Relaxed structures from a DFT study of Ni at the Σ5 (210)[001] symmetric tilt grain boundary in fcc Ag

They can include metastable forms and reference structures, such as a clean host or a free molecule. Learned potentials proposed many of the starting structures, and made any amorphous part.

A periodic cell (Ag116Ni), relaxed in r2SCAN with the first 14 atoms held:
117
Lattice="8.2101 0 0 0 9.1792 0 0 0 27.2499" pbc="T T T"
Ag 0.471 8.306 0.432
Ag 5.667 8.309 0.444
Ag 3.072 3.769 0.56
Ag 7.18 5.92 0.774
Ag 1.117 1.717 1.297
Ag 5.042 1.726 1.302
Ag 3.082 6.402 1.29
Ag 5.042 6.316 25.948
Ag 3.082 1.812 25.96
Ag 1.117 6.306 25.952
Ag 7.18 1.331 26.476
Ag 3.072 8.359 26.69
Ag 0.471 3.717 26.818
Ag 5.667 3.719 26.806
Ag 1.006 4.609 2.216
Ag 5.156 4.6 2.209
Ag 3.086 9.094 2.197
Ag 7.185 0.147 2.433
Ag 7.194 2.837 3.032
Ag 5.19 7.341 3.069
Ag 0.982 7.351 3.065
Ag 3.082 2.752 3.157
Ag 3.087 5.543 4.014
Ag 7.191 5.559 3.979
Ag 1.08 0.939 4.072
Ag 5.093 0.937 4.081
Ag 1.022 3.718 4.941
Ag 5.157 3.713 4.926
Ag 3.095 8.264 4.963
Ag 7.187 8.274 5.017
Ag 7.193 1.875 5.816
Ag 1.04 6.469 5.842
Ag 3.092 1.881 5.876
Ag 5.141 6.456 5.859
Ag 1.049 0.032 6.785
Ag 5.134 0.018 6.828
Ag 3.111 4.64 6.758
Ag 7.183 4.647 6.768
Ag 1.033 2.816 7.657
Ag 5.149 2.817 7.655
Ag 3.125 7.38 7.747
Ag 7.17 7.382 7.727
Ag 7.175 0.98 8.546
Ag 1.07 5.542 8.542
Ag 3.116 0.981 8.574
Ag 5.135 5.582 8.672
Ag 7.132 3.723 9.524
Ag 3.152 3.754 9.531
Ag 1.043 8.298 9.483
Ag 5.154 8.262 9.737
Ag 1.059 1.946 10.354
Ag 5.131 1.954 10.405
Ag 7.333 6.438 10.41
Ag 2.993 6.492 10.567
Ag 2.948 0.153 11.233
Ag 7.349 0.222 11.218
Ag 1.025 4.524 11.191
Ag 5.131 4.84 11.507
Ag 3.155 2.815 12.358
Ag 7.073 2.829 12.358
Ag 1.011 7.671 12.601
Ag 6.246 7.418 12.664
Ni 3.752 7.526 12.838
Ag 5.096 0.724 12.913
Ag 2.472 5.296 13.325
Ag 7.833 5.251 13.387
Ag 2.539 0.599 13.994
Ag 7.667 0.639 14.01
Ag 5.088 5.506 14.245
Ag 1.024 2.971 14.563
Ag 5.118 2.736 14.795
Ag 2.956 7.261 15.221
Ag 7.263 7.276 15.201
Ag 5.102 9.113 15.704
Ag 3.051 4.471 15.93
Ag 7.16 4.477 15.95
Ag 1.006 9.063 16.144
Ag 3.064 1.738 16.646
Ag 7.156 1.734 16.659
Ag 0.995 6.267 16.926
Ag 5.117 6.384 16.908
Ag 1.009 3.507 17.649
Ag 5.106 3.554 17.662
Ag 3.097 8.215 17.837
Ag 7.125 8.221 17.826
Ag 5.108 0.859 18.59
Ag 3.068 5.419 18.65
Ag 1.016 0.868 18.729
Ag 7.154 5.418 18.681
Ag 3.073 2.668 19.506
Ag 7.156 2.666 19.489
Ag 0.998 7.291 19.607
Ag 5.126 7.287 19.629
Ag 1.019 4.507 20.423
Ag 5.105 4.51 20.438
Ag 3.081 9.143 20.533
Ag 7.157 9.15 20.525
Ag 1.016 1.8 21.424
Ag 5.119 1.791 21.395
Ag 3.061 6.379 21.362
Ag 7.177 6.373 21.431
Ag 7.173 3.609 22.221
Ag 3.067 3.603 22.288
Ag 1.002 8.233 22.324
Ag 5.138 8.231 22.341
Ag 1.068 5.465 23.166
Ag 5.071 5.468 23.166
Ag 3.074 0.903 23.253
Ag 7.174 0.921 23.282
Ag 3.068 7.296 24.091
Ag 0.963 2.721 24.196
Ag 5.179 2.721 24.182
Ag 7.183 7.385 24.218
Ag 7.177 4.703 24.803
Ag 0.995 9.169 25.035
Ag 5.153 9.168 25.044
Ag 3.077 4.488 25.053

A periodic cell (Ag115Ni), relaxed in r2SCAN with the first 14 atoms held:
116
Lattice="8.2101 0 0 0 9.1792 0 0 0 27.2499" pbc="T T T"
Ag 0.471 8.306 0.432
Ag 5.667 8.309 0.444
Ag 3.072 3.769 0.56
Ag 7.18 5.92 0.774
Ag 1.117 1.717 1.297
Ag 5.042 1.726 1.302
Ag 3.082 6.402 1.29
Ag 5.042 6.316 25.948
Ag 3.082 1.812 25.96
Ag 1.117 6.306 25.952
Ag 7.18 1.331 26.476
Ag 3.072 8.359 26.69
Ag 0.471 3.717 26.818
Ag 5.667 3.719 26.806
Ag 0.993 4.564 2.244
Ag 5.156 4.562 2.239
Ag 3.079 9.085 2.207
Ag 7.179 0.128 2.446
Ag 7.182 2.793 3.11
Ag 0.966 7.314 3.066
Ag 5.187 7.312 3.068
Ag 3.073 2.711 3.192
Ag 3.072 5.497 4.027
Ag 7.18 5.512 4.009
Ag 1.067 0.898 4.11
Ag 5.083 0.902 4.12
Ag 1.011 3.643 5.005
Ag 5.133 3.649 4.994
Ag 3.076 8.224 4.965
Ag 7.176 8.233 5.03
Ag 7.181 1.799 5.924
Ag 1.019 6.409 5.853
Ag 5.124 6.411 5.85
Ag 3.065 1.804 5.976
Ag 3.069 4.562 6.791
Ag 7.173 4.561 6.802
Ag 1.023 9.151 6.853
Ag 5.119 9.151 6.875
Ag 3.071 7.333 7.711
Ag 7.173 7.321 7.74
Ag 1.002 2.697 7.809
Ag 5.133 2.698 7.758
Ag 1.015 5.477 8.585
Ag 5.114 5.508 8.582
Ag 3.049 0.864 8.782
Ag 7.192 0.861 8.76
Ag 3.091 3.614 9.534
Ag 7.136 3.618 9.58
Ag 1.011 8.213 9.598
Ag 5.138 8.261 9.637
Ag 3.011 6.443 10.413
Ag 7.202 6.356 10.449
Ag 5.156 1.808 10.54
Ag 0.946 1.733 10.72
Ag 1.033 4.437 11.233
Ag 5.054 4.733 11.304
Ag 2.882 9.063 11.605
Ag 7.45 8.853 11.671
Ag 5.07 7.374 12.279
Ag 3.246 2.948 12.355
Ag 6.945 3.183 12.523
Ag 5.258 0.777 13.092
Ag 2.577 5.747 13.073
Ag 7.915 5.849 13.146
Ni 1.134 8.077 13.463
Ag 7.921 1.115 13.989
Ag 5.228 5.421 14.083
Ag 2.661 1.032 14.153
Ag 1.119 3.508 14.22
Ag 6.991 7.735 14.805
Ag 5.096 2.821 14.876
Ag 3.292 7.561 14.919
Ag 7.247 4.619 15.749
Ag 3.105 4.697 15.776
Ag 5.105 0.227 15.919
Ag 1.055 9.109 16.03
Ag 1.016 6.431 16.537
Ag 7.266 1.918 16.677
Ag 5.2 6.504 16.735
Ag 3.03 1.966 16.763
Ag 1.039 3.749 17.582
Ag 5.166 3.733 17.61
Ag 3.134 8.315 17.718
Ag 7.163 8.335 17.688
Ag 3.081 5.562 18.523
Ag 7.226 5.562 18.538
Ag 1.038 0.997 18.635
Ag 5.148 1.015 18.633
Ag 1.032 7.39 19.45
Ag 3.087 2.819 19.502
Ag 7.207 2.809 19.468
Ag 5.159 7.384 19.512
Ag 7.197 0.054 20.449
Ag 1.045 4.628 20.388
Ag 5.143 4.628 20.373
Ag 3.09 0.054 20.453
Ag 3.083 6.463 21.287
Ag 7.202 6.457 21.339
Ag 1.036 1.883 21.381
Ag 5.142 1.884 21.378
Ag 7.191 3.691 22.204
Ag 3.092 3.686 22.267
Ag 1.027 8.292 22.251
Ag 5.149 8.296 22.265
Ag 1.075 5.527 23.139
Ag 5.097 5.534 23.13
Ag 3.085 0.953 23.216
Ag 7.19 0.963 23.243
Ag 3.081 7.332 24.06
Ag 0.977 2.756 24.174
Ag 5.191 2.753 24.169
Ag 7.19 7.413 24.153
Ag 7.183 4.735 24.803
Ag 1.002 0 25.009
Ag 3.086 4.505 25.041
Ag 5.159 9.177 25.015

A periodic cell (Ag115Ni), relaxed in r2SCAN with the first 14 atoms held:
116
Lattice="8.2101 0 0 0 9.1792 0 0 0 27.2499" pbc="T T T"
Ag 0.471 8.306 0.432
Ag 5.667 8.309 0.444
Ag 3.072 3.769 0.56
Ag 7.18 5.92 0.774
Ag 1.117 1.717 1.297
Ag 5.042 1.726 1.302
Ag 3.082 6.402 1.29
Ag 5.042 6.316 25.948
Ag 3.082 1.812 25.96
Ag 1.117 6.306 25.952
Ag 7.18 1.331 26.476
Ag 3.072 8.359 26.69
Ag 0.471 3.717 26.818
Ag 5.667 3.719 26.806
Ag 0.999 4.588 2.24
Ag 5.156 4.584 2.234
Ag 3.08 9.091 2.211
Ag 7.184 0.138 2.446
Ag 7.187 2.818 3.093
Ag 0.974 7.336 3.079
Ag 5.186 7.334 3.085
Ag 3.074 2.739 3.185
Ag 3.08 5.53 4.037
Ag 7.184 5.542 4.011
Ag 1.07 0.928 4.109
Ag 5.089 0.932 4.106
Ag 1.019 3.695 4.999
Ag 5.142 3.692 4.986
Ag 3.078 8.258 4.986
Ag 7.189 8.266 5.044
Ag 3.072 1.86 5.945
Ag 7.193 1.854 5.897
Ag 1.029 6.456 5.873
Ag 5.132 6.451 5.881
Ag 5.128 0.01 6.838
Ag 3.092 4.622 6.806
Ag 7.174 4.624 6.809
Ag 1.032 0.026 6.874
Ag 5.141 2.761 7.745
Ag 1.021 2.785 7.784
Ag 3.081 7.376 7.762
Ag 7.184 7.375 7.778
Ag 1.03 5.54 8.597
Ag 3.12 0.96 8.693
Ag 7.146 0.962 8.68
Ag 5.131 5.585 8.66
Ag 3.186 3.662 9.546
Ag 7.084 3.667 9.552
Ag 1.031 8.261 9.627
Ag 5.133 8.332 9.617
Ni 5.139 1.881 10.423
Ag 1.028 1.785 10.541
Ag 3.034 6.464 10.545
Ag 7.234 6.461 10.551
Ag 1.033 4.452 11.151
Ag 7.188 0.047 11.35
Ag 3.084 0.049 11.358
Ag 5.133 4.675 11.406
Ag 3.212 2.839 12.25
Ag 7.059 2.845 12.255
Ag 5.13 7.387 12.345
Ag 1.035 7.839 12.765
Ag 5.141 0.893 12.952
Ag 2.556 5.439 13.151
Ag 7.734 5.44 13.16
Ag 2.56 0.866 14.032
Ag 7.731 0.862 14.019
Ag 5.143 5.413 14.175
Ag 1.034 3.248 14.312
Ag 5.129 2.775 14.887
Ag 3.147 7.44 14.897
Ag 7.123 7.446 14.896
Ag 5.133 0.081 15.749
Ag 3.042 4.585 15.823
Ag 7.231 4.583 15.83
Ag 1.034 9.055 16.036
Ag 3.034 1.845 16.673
Ag 7.238 1.843 16.664
Ag 1.028 6.371 16.686
Ag 5.139 6.453 16.777
Ag 1.031 3.64 17.608
Ag 5.135 3.663 17.62
Ag 3.131 8.263 17.697
Ag 7.14 8.269 17.691
Ag 1.032 0.931 18.637
Ag 5.132 0.937 18.563
Ag 3.072 5.5 18.563
Ag 7.197 5.502 18.58
Ag 3.085 2.747 19.475
Ag 7.183 2.744 19.462
Ag 1.022 7.347 19.482
Ag 5.142 7.341 19.532
Ag 3.089 0.009 20.449
Ag 7.178 0.011 20.444
Ag 1.035 4.576 20.393
Ag 5.127 4.579 20.387
Ag 3.073 6.428 21.306
Ag 1.029 1.841 21.372
Ag 5.132 1.838 21.358
Ag 7.192 6.421 21.359
Ag 7.183 3.652 22.199
Ag 3.083 3.646 22.259
Ag 1.018 8.265 22.259
Ag 5.143 8.265 22.277
Ag 1.072 5.499 23.142
Ag 5.086 5.505 23.137
Ag 3.08 0.928 23.215
Ag 7.184 0.939 23.235
Ag 3.075 7.316 24.067
Ag 0.971 2.737 24.171
Ag 5.186 2.734 24.165
Ag 7.188 7.397 24.166
Ag 7.181 4.717 24.797
Ag 3.083 4.496 25.037
Ag 0.997 9.171 25.01
Ag 5.158 9.17 25.018

A slab (Ag115Ni), relaxed in r2SCAN with the first 14 atoms held:
116
Lattice="8.2101 0 0 0 9.1792 0 0 0 39.11" pbc="T T F"
Ag 3.078 1.824 18.269
Ag 1.123 6.32 18.259
Ag 5.03 6.319 18.262
Ag 7.179 1.344 18.791
Ag 3.076 8.377 19.001
Ag 0.474 3.728 19.126
Ag 5.678 3.731 19.127
Ag 0.474 8.318 19.984
Ag 5.678 8.321 19.983
Ag 3.076 3.787 20.109
Ag 7.179 5.934 20.319
Ag 5.03 1.729 20.848
Ag 3.078 6.414 20.842
Ag 1.123 1.731 20.851
Ag 3.085 0.968 6.456
Ag 7.18 0.964 6.454
Ag 5.134 5.552 6.473
Ag 5.132 2.803 7.217
Ag 1.027 2.75 7.26
Ag 3.095 7.377 7.259
Ag 7.171 7.377 7.252
Ag 5.132 0.024 8.112
Ag 3.028 4.604 8.062
Ag 7.236 4.606 8.07
Ag 1.029 9.162 8.094
Ag 1.024 6.432 8.988
Ag 3.084 1.887 9.082
Ag 7.178 1.885 9.078
Ag 5.136 6.46 9.079
Ag 1.026 3.716 9.957
Ag 5.13 3.71 9.975
Ag 3.064 8.296 9.984
Ag 7.198 8.299 9.978
Ag 1.028 0.943 10.904
Ag 5.128 0.937 10.899
Ag 3.07 5.53 10.866
Ag 7.191 5.529 10.883
Ag 3.074 2.772 11.817
Ag 7.188 2.768 11.804
Ag 1.018 7.362 11.807
Ag 5.138 7.362 11.803
Ag 7.183 0.027 12.749
Ag 1.031 4.605 12.716
Ag 5.124 4.608 12.72
Ag 3.078 0.026 12.754
Ag 3.078 6.449 13.622
Ag 1.026 1.853 13.686
Ag 5.13 1.857 13.677
Ag 7.183 6.442 13.675
Ag 7.182 3.674 14.521
Ag 3.078 3.663 14.578
Ag 1.014 8.28 14.572
Ag 5.14 8.28 14.563
Ag 3.078 0.943 15.522
Ag 7.18 0.953 15.544
Ag 1.069 5.519 15.452
Ag 5.084 5.523 15.456
Ag 3.075 7.337 16.379
Ag 0.965 2.752 16.481
Ag 5.187 2.753 16.484
Ag 7.181 7.417 16.482
Ag 7.18 4.739 17.116
Ag 0.995 0.01 17.321
Ag 5.153 0.005 17.316
Ag 3.076 4.508 17.344
Ag 0.995 4.596 21.791
Ag 5.154 4.59 21.797
Ag 3.077 9.097 21.764
Ag 7.181 0.15 21.993
Ag 7.181 2.825 22.634
Ag 0.966 7.341 22.628
Ag 5.189 7.339 22.621
Ag 3.076 2.745 22.733
Ag 3.077 5.528 23.587
Ag 7.181 5.539 23.566
Ag 1.069 0.929 23.661
Ag 5.086 0.931 23.655
Ag 1.015 3.686 24.541
Ag 3.076 8.253 24.528
Ag 5.14 3.68 24.559
Ag 7.187 8.263 24.584
Ag 7.181 1.846 25.443
Ag 1.026 6.444 25.422
Ag 5.131 6.444 25.415
Ag 3.082 1.852 25.495
Ag 1.032 0.019 26.404
Ag 5.126 0.007 26.382
Ag 3.083 4.608 26.35
Ag 7.179 4.608 26.356
Ag 5.139 2.741 27.35
Ag 1.019 2.754 27.301
Ag 3.08 7.36 27.282
Ag 7.184 7.358 27.297
Ag 7.148 0.94 28.249
Ag 1.028 5.497 28.188
Ag 5.13 5.537 28.179
Ag 3.117 0.941 28.265
Ag 3.108 3.656 29.096
Ag 7.159 3.656 29.104
Ag 1.029 8.273 29.115
Ag 5.132 8.338 29.151
Ni 5.139 1.837 29.994
Ag 3.091 6.429 29.988
Ag 7.175 6.427 29.993
Ag 1.027 1.8 30.077
Ag 5.135 4.517 30.925
Ag 1.03 4.502 30.968
Ag 3.033 9.145 30.974
Ag 7.233 9.148 30.964
Ag 3.151 2.709 31.729
Ag 7.119 2.71 31.738
Ag 1.028 7.274 31.796
Ag 5.134 7.307 31.846
Ag 5.135 0.916 32.458
Ag 3.091 5.472 32.594
Ag 7.178 5.468 32.598

A slab (Ag115Ni), relaxed in r2SCAN with the first 14 atoms held:
116
Lattice="8.2101 0 0 0 9.1792 0 0 0 39.11" pbc="T T F"
Ag 3.078 1.824 18.269
Ag 1.123 6.32 18.259
Ag 5.03 6.319 18.262
Ag 7.179 1.344 18.791
Ag 3.076 8.377 19.001
Ag 0.474 3.728 19.126
Ag 5.678 3.731 19.127
Ag 0.474 8.318 19.984
Ag 5.678 8.321 19.983
Ag 3.076 3.787 20.109
Ag 7.179 5.934 20.319
Ag 5.03 1.729 20.848
Ag 3.078 6.414 20.842
Ag 1.123 1.731 20.851
Ag 3.086 0.968 6.457
Ag 7.181 0.965 6.454
Ag 5.135 5.552 6.474
Ag 5.133 2.803 7.218
Ag 1.028 2.75 7.261
Ag 3.095 7.376 7.259
Ag 7.172 7.377 7.253
Ag 5.133 0.024 8.112
Ag 3.029 4.604 8.063
Ag 7.237 4.606 8.07
Ag 1.029 9.162 8.095
Ag 1.025 6.432 8.989
Ag 3.085 1.887 9.082
Ag 7.178 1.885 9.078
Ag 5.137 6.46 9.079
Ag 1.027 3.716 9.957
Ag 5.131 3.71 9.975
Ag 3.065 8.296 9.984
Ag 7.199 8.299 9.978
Ag 1.028 0.943 10.905
Ag 5.129 0.937 10.899
Ag 3.07 5.53 10.867
Ag 7.192 5.529 10.883
Ag 3.075 2.772 11.818
Ag 7.188 2.768 11.804
Ag 1.019 7.362 11.807
Ag 5.138 7.362 11.803
Ag 7.183 0.027 12.749
Ag 1.032 4.605 12.716
Ag 5.125 4.608 12.72
Ag 3.078 0.026 12.754
Ag 3.078 6.449 13.623
Ag 1.026 1.853 13.686
Ag 5.131 1.856 13.678
Ag 7.184 6.442 13.675
Ag 7.182 3.673 14.52
Ag 3.078 3.663 14.577
Ag 1.015 8.28 14.572
Ag 5.14 8.279 14.563
Ag 3.078 0.943 15.522
Ag 7.18 0.953 15.544
Ag 1.069 5.519 15.453
Ag 5.085 5.523 15.456
Ag 3.076 7.337 16.379
Ag 0.965 2.752 16.482
Ag 5.187 2.752 16.484
Ag 7.181 7.417 16.482
Ag 7.18 4.739 17.116
Ag 0.995 0.01 17.32
Ag 5.153 0.005 17.315
Ag 3.076 4.508 17.344
Ag 0.996 4.601 21.79
Ag 5.153 4.595 21.794
Ag 3.077 9.097 21.766
Ag 7.179 0.148 21.995
Ag 7.181 2.828 22.622
Ag 0.966 7.343 22.633
Ag 5.187 7.34 22.627
Ag 3.076 2.748 22.729
Ag 3.076 5.532 23.593
Ag 7.181 5.542 23.571
Ag 1.069 0.93 23.655
Ag 5.085 0.933 23.656
Ag 1.014 3.694 24.536
Ag 5.14 3.693 24.545
Ag 3.079 8.252 24.532
Ag 7.181 8.261 24.589
Ag 7.181 1.856 25.428
Ag 1.026 6.442 25.437
Ag 5.131 6.444 25.436
Ag 3.081 1.864 25.482
Ag 1.032 0.018 26.385
Ag 5.124 0.02 26.391
Ag 3.079 4.615 26.364
Ag 7.182 4.615 26.369
Ag 1.018 2.773 27.288
Ag 5.138 2.782 27.313
Ag 3.079 7.357 27.293
Ag 7.182 7.354 27.308
Ag 3.08 0.943 28.229
Ag 7.18 0.943 28.212
Ag 1.027 5.522 28.225
Ag 5.128 5.508 28.227
Ag 3.04 3.713 29.146
Ag 1.027 8.31 29.118
Ag 5.13 8.282 29.142
Ag 7.223 3.716 29.154
Ag 5.136 1.887 30.019
Ag 3.077 6.43 30.015
Ag 7.186 6.429 30.021
Ag 1.024 1.856 30.063
Ni 1.031 4.55 30.812
Ag 3.035 9.168 31.01
Ag 7.228 9.168 31.002
Ag 5.134 4.566 31.078
Ag 7.282 2.749 31.814
Ag 2.983 2.752 31.807
Ag 1.028 7.301 31.751
Ag 5.13 7.311 31.877
Ag 5.133 0.96 32.584
Ag 2.856 5.404 32.554
Ag 7.417 5.398 32.557

A slab (Ag115Ni), relaxed in r2SCAN with the first 14 atoms held:
116
Lattice="8.2101 0 0 0 9.1792 0 0 0 39.11" pbc="T T F"
Ag 3.078 1.824 18.269
Ag 1.123 6.32 18.259
Ag 5.03 6.319 18.262
Ag 7.179 1.344 18.791
Ag 3.076 8.377 19.001
Ag 0.474 3.728 19.126
Ag 5.678 3.731 19.127
Ag 0.474 8.318 19.984
Ag 5.678 8.321 19.983
Ag 3.076 3.787 20.109
Ag 7.179 5.934 20.319
Ag 5.03 1.729 20.848
Ag 3.078 6.414 20.842
Ag 1.123 1.731 20.851
Ag 3.086 0.968 6.457
Ag 7.18 0.964 6.454
Ag 5.134 5.551 6.474
Ag 5.132 2.803 7.218
Ag 1.027 2.749 7.26
Ag 3.095 7.376 7.259
Ag 7.171 7.376 7.252
Ag 5.133 0.023 8.113
Ag 3.028 4.604 8.063
Ag 7.237 4.605 8.07
Ag 1.029 9.161 8.094
Ag 1.025 6.432 8.989
Ag 3.084 1.886 9.082
Ag 7.178 1.885 9.078
Ag 5.136 6.459 9.079
Ag 1.027 3.715 9.957
Ag 5.131 3.71 9.976
Ag 3.064 8.295 9.985
Ag 7.199 8.298 9.978
Ag 1.028 0.943 10.905
Ag 5.128 0.937 10.899
Ag 3.07 5.529 10.867
Ag 7.191 5.529 10.883
Ag 3.075 2.771 11.818
Ag 7.188 2.768 11.804
Ag 1.019 7.361 11.808
Ag 5.138 7.362 11.802
Ag 7.183 0.026 12.749
Ag 1.032 4.604 12.717
Ag 5.124 4.608 12.72
Ag 3.078 0.025 12.754
Ag 3.078 6.449 13.622
Ag 1.026 1.853 13.686
Ag 5.13 1.856 13.678
Ag 7.183 6.441 13.675
Ag 7.182 3.673 14.521
Ag 3.078 3.663 14.578
Ag 1.014 8.28 14.572
Ag 5.14 8.279 14.562
Ag 3.078 0.942 15.522
Ag 7.18 0.953 15.544
Ag 1.069 5.519 15.452
Ag 5.084 5.522 15.456
Ag 3.075 7.337 16.379
Ag 0.965 2.752 16.481
Ag 5.187 2.752 16.485
Ag 7.181 7.416 16.482
Ag 7.18 4.739 17.116
Ag 0.995 0.01 17.32
Ag 5.153 0.005 17.315
Ag 3.076 4.508 17.344
Ag 0.996 4.6 21.79
Ag 5.154 4.594 21.794
Ag 3.077 9.097 21.766
Ag 7.18 0.15 21.994
Ag 7.183 2.827 22.628
Ag 0.966 7.342 22.629
Ag 5.188 7.341 22.626
Ag 3.076 2.747 22.73
Ag 3.079 5.532 23.591
Ag 7.181 5.543 23.57
Ag 1.069 0.93 23.657
Ag 5.086 0.935 23.657
Ag 1.016 3.692 24.538
Ag 5.141 3.693 24.544
Ag 3.081 8.254 24.531
Ag 7.182 8.263 24.588
Ag 7.189 1.856 25.435
Ag 1.027 6.444 25.425
Ag 5.132 6.447 25.438
Ag 3.074 1.863 25.488
Ag 1.033 0.018 26.393
Ag 5.125 0.024 26.389
Ag 3.078 4.615 26.361
Ag 7.187 4.615 26.366
Ag 1.02 2.78 27.322
Ag 5.14 2.772 27.289
Ag 3.073 7.361 27.29
Ag 7.192 7.358 27.303
Ag 3.057 0.943 28.241
Ag 7.206 0.942 28.224
Ag 1.029 5.52 28.213
Ag 5.131 5.518 28.217
Ag 3.093 3.715 29.139
Ag 7.174 3.718 29.146
Ag 5.132 8.309 29.111
Ag 1.029 8.281 29.154
Ag 5.138 1.874 29.989
Ag 3.106 6.433 30.006
Ag 7.161 6.431 30.011
Ag 1.026 1.846 30.14
Ni 5.135 4.628 30.797
Ag 3 9.162 31.03
Ag 7.266 9.163 31.021
Ag 1.03 4.519 31.07
Ag 3.234 2.788 31.792
Ag 7.036 2.788 31.799
Ag 1.03 7.223 31.832
Ag 5.133 7.349 31.792
Ag 5.136 0.862 32.596
Ag 3.296 5.432 32.552
Ag 6.973 5.431 32.556

A slab (Ag115Ni, net moment 0.8 μB), relaxed in r2SCAN with the first 14 atoms held:
116
Lattice="8.2101 0 0 0 9.1792 0 0 0 39.11" pbc="T T F"
Ag 3.078 1.824 18.269
Ag 1.123 6.32 18.259
Ag 5.03 6.319 18.262
Ag 7.179 1.344 18.791
Ag 3.076 8.377 19.001
Ag 0.474 3.728 19.126
Ag 5.678 3.731 19.127
Ag 0.474 8.318 19.984
Ag 5.678 8.321 19.983
Ag 3.076 3.787 20.109
Ag 7.179 5.934 20.319
Ag 5.03 1.729 20.848
Ag 3.078 6.414 20.842
Ag 1.123 1.731 20.851
Ni 5.129 8.225 5.996
Ag 3.188 0.876 6.425
Ag 7.074 0.875 6.425
Ag 5.13 5.599 6.405
Ag 1.027 2.683 7.213
Ag 5.129 2.823 7.194
Ag 3.016 7.329 7.224
Ag 7.245 7.328 7.222
Ag 3.026 4.585 8.033
Ag 7.234 4.586 8.037
Ag 1.027 9.165 8.078
Ag 5.13 0.074 8.3
Ag 1.024 6.419 9
Ag 3.057 1.892 9.069
Ag 7.203 1.89 9.066
Ag 5.135 6.455 9.057
Ag 1.025 3.713 9.935
Ag 5.13 3.701 9.944
Ag 3.043 8.286 9.993
Ag 7.217 8.289 9.987
Ag 3.075 5.521 10.85
Ag 1.027 0.942 10.911
Ag 5.126 0.962 10.948
Ag 7.184 5.521 10.866
Ag 3.069 2.776 11.816
Ag 7.191 2.772 11.801
Ag 1.017 7.354 11.813
Ag 5.136 7.364 11.796
Ag 1.029 4.602 12.706
Ag 5.124 4.603 12.704
Ag 3.075 0.024 12.761
Ag 7.183 0.025 12.757
Ag 3.08 6.445 13.613
Ag 1.025 1.854 13.689
Ag 5.13 1.862 13.689
Ag 7.178 6.439 13.663
Ag 7.183 3.676 14.52
Ag 3.076 3.666 14.577
Ag 1.014 8.277 14.576
Ag 5.138 8.28 14.565
Ag 1.067 5.521 15.445
Ag 5.085 5.521 15.45
Ag 3.076 0.943 15.526
Ag 7.182 0.954 15.547
Ag 3.076 7.335 16.377
Ag 0.967 2.753 16.483
Ag 5.186 2.754 16.487
Ag 7.179 7.415 16.479
Ag 7.181 4.738 17.115
Ag 0.995 0.008 17.324
Ag 5.153 0.006 17.316
Ag 3.075 4.509 17.341
Ag 0.995 4.597 21.793
Ag 5.155 4.594 21.794
Ag 3.077 9.099 21.762
Ag 7.181 0.154 21.991
Ag 7.181 2.827 22.635
Ag 0.965 7.341 22.628
Ag 5.189 7.34 22.624
Ag 3.076 2.746 22.734
Ag 3.077 5.531 23.589
Ag 7.182 5.541 23.57
Ag 1.069 0.931 23.659
Ag 5.086 0.932 23.66
Ag 1.016 3.689 24.546
Ag 5.14 3.689 24.547
Ag 3.078 8.255 24.525
Ag 7.183 8.265 24.582
Ag 7.184 1.853 25.442
Ag 1.027 6.446 25.427
Ag 5.13 6.446 25.423
Ag 3.079 1.859 25.494
Ag 1.032 0.019 26.395
Ag 5.125 0.018 26.396
Ag 3.079 4.614 26.36
Ag 7.184 4.614 26.366
Ag 1.019 2.77 27.318
Ag 5.139 2.769 27.319
Ag 3.079 7.366 27.284
Ag 7.185 7.364 27.299
Ag 7.185 0.948 28.235
Ag 1.028 5.533 28.203
Ag 5.129 5.534 28.204
Ag 3.079 0.949 28.253
Ag 3.08 3.703 29.125
Ag 7.185 3.704 29.133
Ag 1.028 8.311 29.139
Ag 5.132 8.311 29.139
Ag 3.079 6.483 30.016
Ag 7.185 6.48 30.019
Ag 1.025 1.824 30.136
Ag 5.136 1.825 30.138
Ag 3.082 0.028 31.034
Ag 7.186 0.028 31.027
Ag 1.029 4.595 30.994
Ag 5.134 4.594 30.996
Ag 3.079 2.802 31.814
Ag 7.188 2.801 31.821
Ag 1.028 7.379 31.831
Ag 5.133 7.378 31.831
Ag 3.081 5.574 32.639
Ag 7.186 5.57 32.642
